Relaxed structures from a DFT study of an adlayer of (CH3)3CN on Si-terminated tetragonal MoSi2(112)

They can include metastable forms and reference structures, such as a clean host or a free molecule. Learned potentials proposed many of the starting structures, and made any amorphous part.

A slab (C12H27Mo24N3Si60), relaxed in rev-vdW-DF2 with the first 48 atoms held:
126
Lattice="12.8556 0 0 -3.222 9.6417 0 0 0 27.5" pbc="T T F"
Si 3.178 3.18 6
Si 9.606 3.18 6
Si -0.039 6.394 6
Si 6.389 6.394 6
Si 3.172 9.608 6
Si 9.6 9.608 6
Si 5.609 2.397 6.673
Si 12.036 2.397 6.673
Si 2.392 5.611 6.673
Si 8.82 5.611 6.673
Si -0.825 8.825 6.673
Si 5.603 8.825 6.673
Mo 1.581 1.583 7.321
Mo 8.009 1.583 7.321
Mo 4.793 4.797 7.321
Mo 11.22 4.797 7.321
Mo 1.576 8.011 7.321
Mo 8.004 8.011 7.321
Si 3.982 0.769 7.968
Si 10.41 0.769 7.968
Si 0.765 3.983 7.968
Si 7.193 3.983 7.968
Si 3.977 7.197 7.968
Si 10.404 7.197 7.968
Si 3.196 3.199 8.641
Si 9.624 3.199 8.641
Si -0.02 6.413 8.641
Si 6.407 6.413 8.641
Si 3.191 9.627 8.641
Si 9.619 9.627 8.641
Mo 5.597 2.385 9.289
Mo 12.024 2.385 9.289
Mo 2.38 5.599 9.289
Mo 8.808 5.599 9.289
Mo -0.836 8.813 9.289
Mo 5.591 8.813 9.289
Si 1.57 1.571 9.937
Si 7.997 1.571 9.937
Si 4.781 4.785 9.937
Si 11.209 4.785 9.937
Si 1.564 7.999 9.937
Si 7.992 7.999 9.937
Si 4 0.787 10.609
Si 10.428 0.787 10.609
Si 0.784 4.001 10.609
Si 7.212 4.001 10.609
Si 3.995 7.215 10.609
Si 10.423 7.215 10.609
Mo 3.203 3.19 11.281
Mo 9.622 3.2 11.342
Mo -0.04 6.402 11.255
Mo 6.409 6.404 11.302
Mo 3.185 9.632 11.313
Mo 9.618 9.62 11.255
Si -0.813 8.823 11.817
Si 5.627 2.38 11.896
Si 12.03 2.399 11.853
Si 2.383 5.628 11.853
Si 8.807 5.612 11.907
Si 5.605 8.85 11.895
Si 1.632 1.579 12.604
Si 8.02 8.058 12.624
Si 8.028 1.599 12.746
Si -1.59 4.823 12.668
Si 4.789 4.821 12.668
Si 1.549 8.012 12.717
Mo 3.967 7.226 13.132
Mo 10.42 7.254 13.147
Mo 3.972 0.795 13.184
Mo 10.494 0.777 13.157
Mo 0.823 4.016 13.153
Mo 7.208 3.981 13.242
Si -0.014 6.402 13.846
Si 6.3 6.655 13.828
Si 9.604 9.592 13.843
Si 3.155 3.187 13.883
Si 3.348 9.537 13.929
Si 9.571 3.295 13.96
Si -0.49 2.269 14.266
Si -0.87 8.848 14.269
Si 5.444 2.568 14.402
Si 2.432 5.644 14.354
Si 9.014 5.603 14.401
Si 5.62 8.937 14.467
N 5.411 0.81 14.984
N 10.698 2.288 14.963
N 7.253 5.641 14.955
H 0.697 8.271 16.043
H 4.939 4.825 16.151
H 2.443 7.998 16.25
H 2.981 1.071 16.312
H 4.911 6.601 16.299
C 5.08 0.452 16.432
H 8.53 2.228 16.356
C 6.913 5.704 16.442
H 11.528 0.164 16.505
C 10.693 2.187 16.479
H 7.099 7.877 16.524
H 10.502 4.374 16.615
C 1.589 8.599 16.597
H 7.107 3.585 16.687
C 5.398 5.686 16.664
H 9.21 0.661 16.806
H -0.104 1.445 16.757
H -0.698 3.777 16.766
C 3.878 1.266 16.919
C 9.316 1.746 16.947
H 4.086 2.349 16.884
H 8.611 7.005 16.904
H 7.166 0.21 16.977
C 11.71 1.146 16.966
C 11.111 3.56 17.033
H 8.604 4.482 17.043
C 7.516 6.989 17.026
C 7.511 4.498 17.139
C 6.291 0.787 17.304
H 6.528 1.856 17.26
H 5.191 5.597 17.742
H 1.42 8.378 17.662
H 3.661 0.997 17.964
H 9.16 1.98 18.012
H 11.609 1.041 18.058
H 11.02 3.575 18.13
H 7.283 7.058 18.1
H 7.26 4.51 18.211
H 6.078 0.527 18.353

A slab (C16H36Mo24N4Si60), relaxed in rev-vdW-DF2 with the first 48 atoms held:
140
Lattice="12.8556 0 0 -3.222 9.6417 0 0 0 27.5" pbc="T T F"
Si 3.178 3.18 6
Si 9.606 3.18 6
Si -0.039 6.394 6
Si 6.389 6.394 6
Si 3.172 9.608 6
Si 9.6 9.608 6
Si 5.609 2.397 6.673
Si 12.036 2.397 6.673
Si 2.392 5.611 6.673
Si 8.82 5.611 6.673
Si -0.825 8.825 6.673
Si 5.603 8.825 6.673
Mo 1.581 1.583 7.321
Mo 8.009 1.583 7.321
Mo 4.793 4.797 7.321
Mo 11.22 4.797 7.321
Mo 1.576 8.011 7.321
Mo 8.004 8.011 7.321
Si 3.982 0.769 7.968
Si 10.41 0.769 7.968
Si 0.765 3.983 7.968
Si 7.193 3.983 7.968
Si 3.977 7.197 7.968
Si 10.404 7.197 7.968
Si 3.196 3.199 8.641
Si 9.624 3.199 8.641
Si -0.02 6.413 8.641
Si 6.407 6.413 8.641
Si 3.191 9.627 8.641
Si 9.619 9.627 8.641
Mo 5.597 2.385 9.289
Mo 12.024 2.385 9.289
Mo 2.38 5.599 9.289
Mo 8.808 5.599 9.289
Mo -0.836 8.813 9.289
Mo 5.591 8.813 9.289
Si 1.57 1.571 9.937
Si 7.997 1.571 9.937
Si 4.781 4.785 9.937
Si 11.209 4.785 9.937
Si 1.564 7.999 9.937
Si 7.992 7.999 9.937
Si 4 0.787 10.609
Si 10.428 0.787 10.609
Si 0.784 4.001 10.609
Si 7.212 4.001 10.609
Si 3.995 7.215 10.609
Si 10.423 7.215 10.609
Mo 3.199 3.196 11.346
Mo 9.62 3.192 11.327
Mo -0.04 6.414 11.275
Mo 6.418 6.396 11.323
Mo 3.176 9.626 11.303
Mo 9.618 9.639 11.277
Si -0.827 8.847 11.8
Si 5.62 8.835 11.811
Si 5.629 2.377 11.93
Si 12.027 2.416 11.866
Si 2.38 5.605 11.871
Si 8.81 5.605 11.899
Si 8.03 8.05 12.598
Si 1.557 8.055 12.604
Si 1.619 1.61 12.657
Si 8.022 1.583 12.723
Si -1.604 4.812 12.66
Si 4.804 4.807 12.687
Mo 10.485 0.752 13.143
Mo 3.974 7.212 13.123
Mo 10.421 7.269 13.135
Mo 3.978 0.791 13.226
Mo 7.232 3.945 13.21
Mo 0.746 4.041 13.188
Si 9.557 3.332 13.927
Si -0.085 6.411 13.873
Si 6.278 6.514 13.862
Si 3.306 9.506 13.895
Si 9.592 9.599 13.878
Si 3.277 3.145 13.96
Si -0.882 8.87 14.218
Si 5.586 8.932 14.237
Si -0.594 2.249 14.322
Si 2.233 5.928 14.321
Si 9.045 5.61 14.361
Si 5.537 2.531 14.509
N 10.553 2.232 14.957
N 2.237 4.228 14.979
N 5.48 0.741 15.065
N 7.379 5.808 15.083
H 8.514 0.819 16.091
H 8.179 2.542 16.177
H 3.102 7.991 16.248
H 0.674 8.257 16.198
H 0.89 2.249 16.339
H -0.028 4.768 16.347
H 7.568 9.537 16.336
H 2.637 2.007 16.448
C 10.274 1.998 16.423
H 5.112 6.48 16.433
H 3.09 0.181 16.518
C 5.29 0.255 16.524
C 2.045 4.084 16.471
H 8.662 7.724 16.506
C 8.792 1.744 16.614
C 7.246 6.055 16.584
H 6.125 7.931 16.564
H 4.215 4.152 16.706
H 10.348 4.162 16.744
C 1.807 2.622 16.82
C 0.731 9.196 16.771
C 11.042 0.78 16.936
H 12.133 0.923 16.888
H 6.334 4.114 16.885
C 0.875 4.953 16.943
H 1.12 6.024 16.855
C 6.01 6.892 16.909
C 3.137 8.866 16.915
H 4.15 9.276 16.898
H 9.397 6.187 17.002
H 3.386 5.684 17.061
C 8.489 6.806 17.085
C 10.71 3.236 17.216
H 8.079 4.163 17.232
C 3.317 4.592 17.162
H 4.594 2.184 17.27
H -1.053 3.286 17.274
C 7.141 4.721 17.314
H 6.356 1.961 17.366
C 5.39 1.456 17.466
H 8.554 1.64 17.684
H 0.657 8.938 17.841
H 1.721 2.484 17.91
H 2.936 8.522 17.943
H 10.769 0.588 17.986
H 0.662 4.744 18.003
H 5.856 6.913 18
H 8.357 7.075 18.146
H 10.318 3.188 18.245
H 3.305 4.348 18.236
H 6.936 4.885 18.385
H 5.286 1.117 18.509

A slab (C16H36Mo24N4Si60), relaxed in rev-vdW-DF2 with the first 48 atoms held:
140
Lattice="12.8556 0 0 -3.222 9.6417 0 0 0 27.5" pbc="T T F"
Si 3.178 3.18 6
Si 9.606 3.18 6
Si -0.039 6.394 6
Si 6.389 6.394 6
Si 3.172 9.608 6
Si 9.6 9.608 6
Si 5.609 2.397 6.673
Si 12.036 2.397 6.673
Si 2.392 5.611 6.673
Si 8.82 5.611 6.673
Si -0.825 8.825 6.673
Si 5.603 8.825 6.673
Mo 1.581 1.583 7.321
Mo 8.009 1.583 7.321
Mo 4.793 4.797 7.321
Mo 11.22 4.797 7.321
Mo 1.576 8.011 7.321
Mo 8.004 8.011 7.321
Si 3.982 0.769 7.968
Si 10.41 0.769 7.968
Si 0.765 3.983 7.968
Si 7.193 3.983 7.968
Si 3.977 7.197 7.968
Si 10.404 7.197 7.968
Si 3.196 3.199 8.641
Si 9.624 3.199 8.641
Si -0.02 6.413 8.641
Si 6.407 6.413 8.641
Si 3.191 9.627 8.641
Si 9.619 9.627 8.641
Mo 5.597 2.385 9.289
Mo 12.024 2.385 9.289
Mo 2.38 5.599 9.289
Mo 8.808 5.599 9.289
Mo -0.836 8.813 9.289
Mo 5.591 8.813 9.289
Si 1.57 1.571 9.937
Si 7.997 1.571 9.937
Si 4.781 4.785 9.937
Si 11.209 4.785 9.937
Si 1.564 7.999 9.937
Si 7.992 7.999 9.937
Si 4 0.787 10.609
Si 10.428 0.787 10.609
Si 0.784 4.001 10.609
Si 7.212 4.001 10.609
Si 3.995 7.215 10.609
Si 10.423 7.215 10.609
Mo 6.397 0 11.286
Mo 3.199 3.202 11.344
Mo 9.614 3.202 11.287
Mo 0.002 6.412 11.31
Mo 6.394 6.401 11.334
Mo 9.616 9.611 11.265
Si -0.81 8.824 11.798
Si 5.601 8.819 11.847
Si -0.79 2.39 11.887
Si 5.579 2.419 11.897
Si 2.395 5.626 11.913
Si 8.82 5.59 11.908
Si 8.034 1.631 12.582
Si 8.025 8.036 12.624
Si 1.611 8.052 12.615
Si 1.577 1.605 12.674
Si 4.819 4.821 12.725
Si 11.222 4.774 12.688
Mo 10.439 0.788 13.1
Mo 10.437 7.209 13.142
Mo 3.999 0.75 13.191
Mo 0.802 3.986 13.164
Mo 7.187 3.992 13.232
Mo 3.97 7.292 13.181
Si -0.167 6.448 13.819
Si 12.754 0.001 13.87
Si 9.856 3.111 13.855
Si 6.532 6.337 13.925
Si 3.157 9.611 13.883
Si 3.083 3.325 13.972
Si -0.998 8.973 14.208
Si 5.517 9.11 14.254
Si 5.781 2.239 14.403
Si 2.556 5.603 14.41
Si 8.8 5.786 14.442
Si -0.73 2.374 14.462
N 5.559 7.451 14.948
N 4.042 2.183 15.006
N 8.789 4.012 14.985
N 0.851 5.755 15.09
H 8.001 1.612 15.96
H 1.56 2.06 16.019
H -1.618 6.198 16.136
H 5.591 5.221 16.224
H 2.063 0.382 16.311
H 9.766 1.639 16.252
H 1.249 9.455 16.251
C 8.76 3.577 16.449
C 3.703 1.826 16.451
H 4 5.87 16.512
C 5.508 7.366 16.454
H 3.542 8.288 16.491
C 2.235 1.427 16.613
C 8.802 2.06 16.569
H -0.122 3.742 16.633
H 6.633 3.675 16.576
H 10.876 3.978 16.635
C 0.51 5.84 16.577
H 7.692 7.1 16.583
H -0.708 7.639 16.597
C 5.049 5.969 16.807
C -0.821 6.561 16.793
H 1.722 7.624 16.793
H 7.141 8.77 16.775
C 4.585 0.675 16.924
H 5.65 0.959 16.949
H 4.862 9.397 16.932
H 3.444 3.924 16.959
C 6.895 7.723 17.015
C 4.5 8.366 17.019
C 7.501 4.068 17.118
H 7.46 5.161 17.12
H 1.533 4.033 17.163
C 9.95 4.173 17.184
C 0.517 4.441 17.185
C 3.974 3.043 17.335
H 9.821 5.256 17.307
C 1.553 6.678 17.316
H 5.042 3.274 17.369
H 2.505 6.15 17.426
H 8.637 1.787 17.624
H 1.942 1.504 17.672
H -1.132 6.439 17.841
H 4.286 0.374 17.941
H 5.149 5.753 17.882
H 6.904 7.604 18.11
H 4.331 8.156 18.087
H 7.464 3.719 18.162
H 10.04 3.723 18.186
H 0.19 4.481 18.237
H 1.185 6.907 18.329
H 3.638 2.845 18.365

A slab (C16H36Mo24N4Si60), relaxed in rev-vdW-DF2 with the first 48 atoms held:
140
Lattice="12.8556 0 0 -3.222 9.6417 0 0 0 27.5" pbc="T T F"
Si 3.178 3.18 6
Si 9.606 3.18 6
Si -0.039 6.394 6
Si 6.389 6.394 6
Si 3.172 9.608 6
Si 9.6 9.608 6
Si 5.609 2.397 6.673
Si 12.036 2.397 6.673
Si 2.392 5.611 6.673
Si 8.82 5.611 6.673
Si -0.825 8.825 6.673
Si 5.603 8.825 6.673
Mo 1.581 1.583 7.321
Mo 8.009 1.583 7.321
Mo 4.793 4.797 7.321
Mo 11.22 4.797 7.321
Mo 1.576 8.011 7.321
Mo 8.004 8.011 7.321
Si 3.982 0.769 7.968
Si 10.41 0.769 7.968
Si 0.765 3.983 7.968
Si 7.193 3.983 7.968
Si 3.977 7.197 7.968
Si 10.404 7.197 7.968
Si 3.196 3.199 8.641
Si 9.624 3.199 8.641
Si -0.02 6.413 8.641
Si 6.407 6.413 8.641
Si 3.191 9.627 8.641
Si 9.619 9.627 8.641
Mo 5.597 2.385 9.289
Mo 12.024 2.385 9.289
Mo 2.38 5.599 9.289
Mo 8.808 5.599 9.289
Mo -0.836 8.813 9.289
Mo 5.591 8.813 9.289
Si 1.57 1.571 9.937
Si 7.997 1.571 9.937
Si 4.781 4.785 9.937
Si 11.209 4.785 9.937
Si 1.564 7.999 9.937
Si 7.992 7.999 9.937
Si 4 0.787 10.609
Si 10.428 0.787 10.609
Si 0.784 4.001 10.609
Si 7.212 4.001 10.609
Si 3.995 7.215 10.609
Si 10.423 7.215 10.609
Mo 3.187 3.197 11.282
Mo 9.617 3.207 11.297
Mo -0.021 6.404 11.347
Mo 6.409 6.407 11.29
Mo 3.19 9.608 11.312
Mo 9.606 9.633 11.268
Si 5.628 2.414 11.797
Si 12.023 2.427 11.877
Si 2.414 5.593 11.907
Si 8.838 5.606 11.865
Si -0.822 8.81 11.86
Si 5.587 8.829 11.871
Si 1.571 1.636 12.601
Si 8.036 8.032 12.565
Si 8.011 1.605 12.706
Si 4.821 4.808 12.668
Si 11.244 4.817 12.744
Si 1.607 8.022 12.7
Mo 3.992 0.774 13.127
Mo 10.425 0.795 13.159
Mo 0.782 4.003 13.211
Mo 7.231 4.048 13.16
Mo 4.05 7.169 13.193
Mo 10.384 7.258 13.188
Si 3.369 3.106 13.832
Si 6.335 0.107 13.915
Si 9.773 3.12 13.886
Si 6.374 6.379 13.916
Si 9.544 9.631 13.858
Si 0.074 6.384 13.97
Si 5.659 2.439 14.208
Si 8.685 5.822 14.338
Si 5.849 8.717 14.316
Si -0.995 9.157 14.292
Si -0.752 2.386 14.415
Si 2.333 5.758 14.427
N 2.355 3.997 15.01
N 8.724 4.098 14.995
N -1.002 7.48 14.963
N 4.163 8.753 15.016
H 7.549 1.912 16.01
H 2.745 1.435 16.106
H 10.455 5.523 16.104
H 1.018 1.881 16.263
H -0.678 5.28 16.33
H 9.41 7.841 16.254
C -1.318 7.325 16.431
H 1.928 9.027 16.36
H 6.428 3.228 16.473
C 2.398 3.556 16.473
C 8.517 3.781 16.476
H 4.826 6.599 16.513
C 4.036 8.613 16.531
C 2.034 2.082 16.64
H 4.464 2.916 16.62
H 3.052 6.675 16.594
H 9.911 2.118 16.666
C 7.404 2.77 16.677
H 4.279 4.681 16.684
C -1.538 5.858 16.685
H -2.41 9.205 16.744
H 10.703 3.673 16.844
H 7.151 5.44 16.81
C -2.563 8.12 16.849
H 8.755 0.551 16.851
H 6.078 0.773 16.942
C 3.978 7.15 16.946
H 0.795 7.348 16.931
C 3.832 3.732 16.999
H 6.162 8.546 17.048
C 2.769 9.325 16.997
C 9.783 3.133 17.07
H 0.391 4.022 17.097
H 1.483 5.435 17.14
H -0.018 8.921 17.131
C 8.084 5.042 17.241
H 8.831 5.841 17.246
C 5.284 9.194 17.217
C 1.412 4.354 17.316
C -0.135 7.834 17.251
H 2.067 1.825 17.712
H 7.405 2.418 17.721
H -1.703 5.65 17.753
H 10.086 7.914 17.912
H 4.022 7.066 18.044
H 2.536 9.051 18.039
H 3.844 3.678 18.099
H 9.679 3.056 18.164
H 7.876 4.768 18.288
H -0.291 7.621 18.321
H 5.114 9.252 18.305
H 1.606 4.169 18.383

A slab (C16H36Mo24N4Si60), relaxed in rev-vdW-DF2 with the first 48 atoms held:
140
Lattice="12.8556 0 0 -3.222 9.6417 0 0 0 27.5" pbc="T T F"
Si 3.178 3.18 6
Si 9.606 3.18 6
Si -0.039 6.394 6
Si 6.389 6.394 6
Si 3.172 9.608 6
Si 9.6 9.608 6
Si 5.609 2.397 6.673
Si 12.036 2.397 6.673
Si 2.392 5.611 6.673
Si 8.82 5.611 6.673
Si -0.825 8.825 6.673
Si 5.603 8.825 6.673
Mo 1.581 1.583 7.321
Mo 8.009 1.583 7.321
Mo 4.793 4.797 7.321
Mo 11.22 4.797 7.321
Mo 1.576 8.011 7.321
Mo 8.004 8.011 7.321
Si 3.982 0.769 7.968
Si 10.41 0.769 7.968
Si 0.765 3.983 7.968
Si 7.193 3.983 7.968
Si 3.977 7.197 7.968
Si 10.404 7.197 7.968
Si 3.196 3.199 8.641
Si 9.624 3.199 8.641
Si -0.02 6.413 8.641
Si 6.407 6.413 8.641
Si 3.191 9.627 8.641
Si 9.619 9.627 8.641
Mo 5.597 2.385 9.289
Mo 12.024 2.385 9.289
Mo 2.38 5.599 9.289
Mo 8.808 5.599 9.289
Mo -0.836 8.813 9.289
Mo 5.591 8.813 9.289
Si 1.57 1.571 9.937
Si 7.997 1.571 9.937
Si 4.781 4.785 9.937
Si 11.209 4.785 9.937
Si 1.564 7.999 9.937
Si 7.992 7.999 9.937
Si 4 0.787 10.609
Si 10.428 0.787 10.609
Si 0.784 4.001 10.609
Si 7.212 4.001 10.609
Si 3.995 7.215 10.609
Si 10.423 7.215 10.609
Mo 3.184 3.194 11.274
Mo 9.613 3.193 11.278
Mo -0.03 6.421 11.296
Mo 6.399 6.423 11.298
Mo 3.194 9.612 11.329
Mo 9.619 9.617 11.321
Si 2.391 5.637 11.835
Si 8.823 5.635 11.812
Si 5.611 2.374 11.851
Si 12.031 2.382 11.87
Si -0.802 8.817 11.909
Si 5.622 8.822 11.929
Si 1.612 1.609 12.63
Si 8.037 1.594 12.649
Si 4.791 4.837 12.598
Si 11.217 4.84 12.595
Si 1.607 8.026 12.746
Si 8.033 8.031 12.743
Mo 0.776 4.012 13.129
Mo 7.205 4.003 13.126
Mo 3.996 0.799 13.188
Mo 10.43 0.8 13.206
Mo 4.021 7.213 13.21
Mo 10.443 7.215 13.204
Si 3.118 3.178 13.875
Si 9.545 3.174 13.888
Si 0.127 6.334 13.88
Si 6.548 6.325 13.871
Si -3.114 9.608 13.895
Si 3.309 9.581 13.937
Si 8.841 5.616 14.242
Si 5.447 2.706 14.269
Si 11.879 2.751 14.314
Si 2.435 5.609 14.295
Si -0.89 8.986 14.464
Si 5.544 8.984 14.522
N 5.481 1.034 14.94
N 11.955 1.061 14.933
N -0.895 7.228 15.072
N 5.534 7.198 15.065
H 4.452 4.802 15.823
H 10.78 4.908 16.023
H 2.266 8.396 16.057
H 7.891 8.569 16.116
H 6.19 4.657 16.228
H 9.64 8.591 16.31
C 5.301 0.876 16.428
C 11.899 0.878 16.426
H 3.242 1.574 16.406
H 0.36 5.028 16.37
H 0.641 8.949 16.424
H 9.729 1.036 16.546
H 1.187 1.252 16.536
C 5.244 5.142 16.506
C -1.01 6.735 16.542
C 5.359 6.658 16.494
H 9.717 6.251 16.564
H 3.224 6.868 16.606
H 7.467 0.707 16.708
C 10.687 5.757 16.718
C 8.708 9.031 16.679
C 1.692 9.078 16.692
H 1.164 6.563 16.797
H 6.831 2.348 16.919
H 10.578 2.571 16.856
H 0.193 2.668 16.94
H 4.407 2.83 16.894
C 0.259 5.962 16.942
C 10.621 1.481 17.012
C 0.266 1.573 17.044
C 4.172 1.761 16.962
H 7.496 6.702 16.962
C 6.619 1.283 17.106
C 4.114 7.231 17.132
H 4.134 8.326 17.113
H -1.351 8.869 17.051
C 6.537 7.016 17.398
H 4.98 4.825 17.527
C -1.201 7.902 17.548
H 6.561 8.09 17.612
H 10.703 5.361 17.747
H 1.826 8.805 17.75
H 8.605 8.798 17.749
H 4.001 1.518 18.023
H 0.19 5.703 18.011
H 0.346 1.329 18.116
H 10.59 1.292 18.098
H 6.558 1.123 18.194
H 4.052 6.906 18.183
H -2.077 7.721 18.185
H -0.328 8.006 18.205
H 6.411 6.485 18.354

A slab (C20H45Mo24N5Si60), relaxed in rev-vdW-DF2 with the first 48 atoms held:
154
Lattice="12.8556 0 0 -3.222 9.6417 0 0 0 27.5" pbc="T T F"
Si 3.178 3.18 6
Si 9.606 3.18 6
Si -0.039 6.394 6
Si 6.389 6.394 6
Si 3.172 9.608 6
Si 9.6 9.608 6
Si 5.609 2.397 6.673
Si 12.036 2.397 6.673
Si 2.392 5.611 6.673
Si 8.82 5.611 6.673
Si -0.825 8.825 6.673
Si 5.603 8.825 6.673
Mo 1.581 1.583 7.321
Mo 8.009 1.583 7.321
Mo 4.793 4.797 7.321
Mo 11.22 4.797 7.321
Mo 1.576 8.011 7.321
Mo 8.004 8.011 7.321
Si 3.982 0.769 7.968
Si 10.41 0.769 7.968
Si 0.765 3.983 7.968
Si 7.193 3.983 7.968
Si 3.977 7.197 7.968
Si 10.404 7.197 7.968
Si 3.196 3.199 8.641
Si 9.624 3.199 8.641
Si -0.02 6.413 8.641
Si 6.407 6.413 8.641
Si 3.191 9.627 8.641
Si 9.619 9.627 8.641
Mo 5.597 2.385 9.289
Mo 12.024 2.385 9.289
Mo 2.38 5.599 9.289
Mo 8.808 5.599 9.289
Mo -0.836 8.813 9.289
Mo 5.591 8.813 9.289
Si 1.57 1.571 9.937
Si 7.997 1.571 9.937
Si 4.781 4.785 9.937
Si 11.209 4.785 9.937
Si 1.564 7.999 9.937
Si 7.992 7.999 9.937
Si 4 0.787 10.609
Si 10.428 0.787 10.609
Si 0.784 4.001 10.609
Si 7.212 4.001 10.609
Si 3.995 7.215 10.609
Si 10.423 7.215 10.609
Mo 3.199 3.181 11.285
Mo 9.615 3.2 11.335
Mo -0.028 6.412 11.285
Mo 6.403 6.421 11.264
Mo 3.178 9.638 11.272
Mo 9.615 9.612 11.328
Si 2.419 5.626 11.808
Si 5.612 2.414 11.863
Si 12.024 2.366 11.915
Si 8.809 5.615 11.875
Si -0.797 8.81 11.886
Si 5.596 8.845 11.879
Si 11.224 4.811 12.644
Si 1.617 8.057 12.641
Si 1.607 1.589 12.658
Si 8.03 1.585 12.711
Si 4.821 4.824 12.668
Si 7.998 8.054 12.652
Mo 0.811 3.972 13.11
Mo 4.008 7.262 13.122
Mo 4.029 0.766 13.164
Mo 10.374 0.772 13.249
Mo 7.173 4.039 13.173
Mo 10.436 7.194 13.201
Si 3.133 3.324 13.833
Si 0.174 6.292 13.777
Si 6.323 6.431 13.853
Si -3.115 9.513 13.902
Si 3.159 9.611 13.872
Si 9.651 3.122 13.975
Si 2.536 5.623 14.231
Si 5.742 2.3 14.329
Si 8.622 5.912 14.312
Si 11.958 2.592 14.402
Si -0.84 8.972 14.377
Si 5.497 8.916 14.711
N 11.933 0.853 14.99
N 8.651 4.234 15.011
N -0.743 7.247 14.977
N 4.076 2.44 15.072
H 1.56 2.931 15.994
H -1.4 4.92 16.003
H 9.231 8.088 16.042
H 6.308 4.907 16.112
H 8.595 1.918 16.248
H 0.359 4.849 16.164
H 1.69 6.9 16.161
H 6.91 2.373 16.297
H 7.476 8.334 16.309
N 5.402 8.864 16.335
C -0.479 6.839 16.433
H 3.039 0.437 16.485
C 11.879 0.491 16.472
H 1.184 0.758 16.505
C 3.654 2.512 16.548
C 8.276 4.056 16.466
H 2.499 4.34 16.523
H 3.792 6.72 16.468
C -0.545 5.32 16.561
C 8.481 8.632 16.629
C 7.895 2.613 16.719
C 2.333 3.263 16.694
H 7.502 6.067 16.742
H 10.795 2.282 16.832
C 7.151 5.022 16.803
C 0.916 7.306 16.829
H 0.989 8.394 16.798
H 2.885 9.211 16.787
H 9.795 0.776 16.926
H 4.708 4.34 17.002
C 0.309 0.978 17.122
C 3.615 1.112 17.129
H 4.635 0.722 17.195
C 10.76 1.236 17.159
H 10.372 7.148 17.224
H 0.243 2.062 17.265
H 10.297 3.827 17.325
H 9.69 5.492 17.254
H -1.443 8.577 17.307
C 4.622 3.326 17.397
C 9.409 4.448 17.419
H 5.271 6.312 17.353
C 4.354 6.905 17.395
C -1.462 7.486 17.392
H 5.606 2.864 17.482
C 4.727 8.387 17.514
H -0.641 5.038 17.621
H 1.968 3.151 17.726
H 8.595 8.362 17.691
C 3.452 9.21 17.727
H 7.868 2.403 17.799
H 6.811 4.848 17.833
H 1.143 6.969 17.853
H 6.921 0.605 17.985
H 0.436 0.515 18.113
H 3.178 1.113 18.14
H 10.916 1.217 18.25
H 3.757 6.562 18.257
H 4.206 3.402 18.415
H -1.179 7.223 18.424
H 9.041 4.356 18.453
H 2.823 8.793 18.531
H 6.54 7.965 18.675
C 5.607 8.538 18.777
H 5.863 9.591 18.96
H 5.065 8.158 19.659
